Relaxed structures: Cmcm HfGe2(001) on Fm-3m SrO(100)

2 cells of HfGe2(001) on 4 of SrO(100), with [100] along [011]; the film is strained by −2.5% and −3.7% in the plane and +2.9% along its normal. The learned potential PET-MAD placed the film on the substrate, for up to three pairs of terminations. DFT then relaxed up to 6 Å on each side of the interface, with the rest of the substrate held and the rest of the film rigid, and the same atoms of each slab alone.

The interface (28 Ge, 14 Hf, 28 O and 28 Sr atoms), relaxed in r2SCAN+rVV10:
98
Lattice="3.6408 0 0 0 14.5632 0 0 0 43.2" pbc="T T F"
Sr 3.64 0 6.539
Sr 3.64 3.641 6.539
Sr 3.64 7.282 6.539
Sr 3.64 10.922 6.539
O 1.819 1.816 6.61
O 1.819 5.457 6.61
O 1.819 9.098 6.61
O 1.819 12.738 6.61
O 3.639 0.001 9.09
Sr 1.821 1.822 9.089
O 3.639 3.642 9.09
Sr 1.821 5.463 9.089
O 3.639 7.283 9.09
Sr 1.821 9.104 9.089
O 3.639 10.924 9.09
Sr 1.821 12.744 9.089
Sr 0 0 11.67
O 1.82 1.82 11.67
Sr 0 3.641 11.67
O 1.82 5.461 11.67
Sr 0 7.282 11.67
O 1.82 9.102 11.67
Sr 0 10.922 11.67
O 1.82 12.743 11.67
O 0 0 14.245
Sr 1.82 1.82 14.245
O 0 3.641 14.245
Sr 1.82 5.461 14.245
O 0 7.282 14.245
Sr 1.82 9.102 14.245
O 0 10.922 14.245
Sr 1.82 12.743 14.245
Sr 0 0 16.819
O 1.82 1.82 16.819
Sr 0 3.641 16.819
O 1.82 5.461 16.819
Sr 0 7.282 16.819
O 1.82 9.102 16.819
Sr 0 10.922 16.819
O 1.82 12.743 16.819
Sr 1.82 9.097 19.277
Sr 1.82 1.829 19.448
O 3.64 3.609 19.429
Sr 1.82 5.439 19.379
O 3.64 7.376 19.391
O 3.64 10.828 19.381
Sr 1.82 12.755 19.362
O 3.64 0.025 19.453
O 1.819 5.657 21.731
O 1.819 12.54 21.715
Sr 3.64 7.323 21.995
Sr 3.64 10.874 21.976
Sr 3.64 14.102 22.256
Sr 3.639 4.119 22.356
O 1.818 9.107 22.658
O 3.636 1.81 22.888
Hf 1.818 9.122 24.732
Hf 3.637 1.801 24.852
Ge 1.817 3.984 24.977
Ge 3.637 6.899 25
Ge 3.637 11.3 24.974
Ge 1.817 14.139 25.007
Ge 1.817 6.999 26.794
Ge 3.638 9.677 26.848
Ge 3.637 14.245 26.832
Ge 1.817 2.417 26.894
Hf 3.637 4.813 26.899
Hf 1.817 12.07 26.926
Hf 3.638 1.789 28.825
Ge 1.816 4.173 28.815
Ge 3.637 6.946 28.808
Hf 1.817 9.065 28.811
Ge 3.637 11.428 28.817
Ge 1.817 14.223 28.813
Ge 1.818 2.45 30.727
Hf 3.636 4.84 30.727
Ge 1.818 6.962 30.727
Ge 3.638 9.732 30.727
Hf 1.815 12.122 30.727
Ge 3.638 14.243 30.727
Hf 3.638 1.765 32.616
Ge 1.815 4.216 32.628
Hf 1.818 9.046 32.616
Ge 3.635 11.498 32.628
Ge 3.638 6.92 32.662
Ge 1.817 14.201 32.662
Ge 1.817 2.505 34.498
Ge 3.637 9.787 34.498
Hf 3.637 4.801 34.619
Hf 1.817 12.083 34.619
Ge 1.822 6.942 34.674
Ge 0.002 14.224 34.674
Hf 3.639 1.813 36.331
Hf 1.818 9.095 36.331
Ge 0 6.92 36.533
Ge 1.821 14.201 36.533
Ge 1.819 3.899 36.637
Ge 3.639 11.181 36.637

The strained slab of Cmcm HfGe2(001) alone (28 Ge and 14 Hf atoms), relaxed in r2SCAN+rVV10:
42
Lattice="3.6408 0 0 0 14.5632 0 0 0 25.6" pbc="T T F"
Ge 1.813 3.902 6.942
Ge 3.633 11.184 6.942
Ge 3.633 6.927 7.021
Ge 1.813 14.209 7.021
Hf 3.633 1.812 7.199
Hf 1.813 9.094 7.199
Hf 3.633 4.798 8.903
Ge 1.813 6.938 8.88
Hf 1.812 12.079 8.904
Ge 3.633 14.219 8.88
Ge 1.813 2.461 9.021
Ge 3.633 9.742 9.021
Hf 3.634 1.765 10.905
Ge 1.812 4.186 10.878
Ge 3.634 6.924 10.862
Hf 1.813 9.047 10.905
Ge 3.632 11.467 10.878
Ge 1.813 14.205 10.862
Ge 1.814 2.438 12.8
Hf 3.632 4.828 12.8
Ge 1.814 6.95 12.8
Ge 3.634 9.72 12.8
Hf 1.811 12.11 12.8
Ge 3.634 14.232 12.8
Hf 3.634 1.753 14.69
Ge 1.811 4.205 14.701
Ge 3.634 6.908 14.735
Hf 1.814 9.035 14.69
Ge 3.631 11.486 14.701
Ge 1.813 14.19 14.735
Ge 1.813 2.494 16.571
Ge 3.633 9.775 16.571
Hf 3.633 4.79 16.692
Ge 1.818 6.93 16.747
Hf 1.813 12.071 16.692
Ge 3.639 14.212 16.747
Hf 3.635 1.801 18.404
Hf 1.814 9.083 18.404
Ge 3.637 6.908 18.606
Ge 1.817 14.189 18.606
Ge 1.815 3.888 18.71
Ge 3.635 11.169 18.71
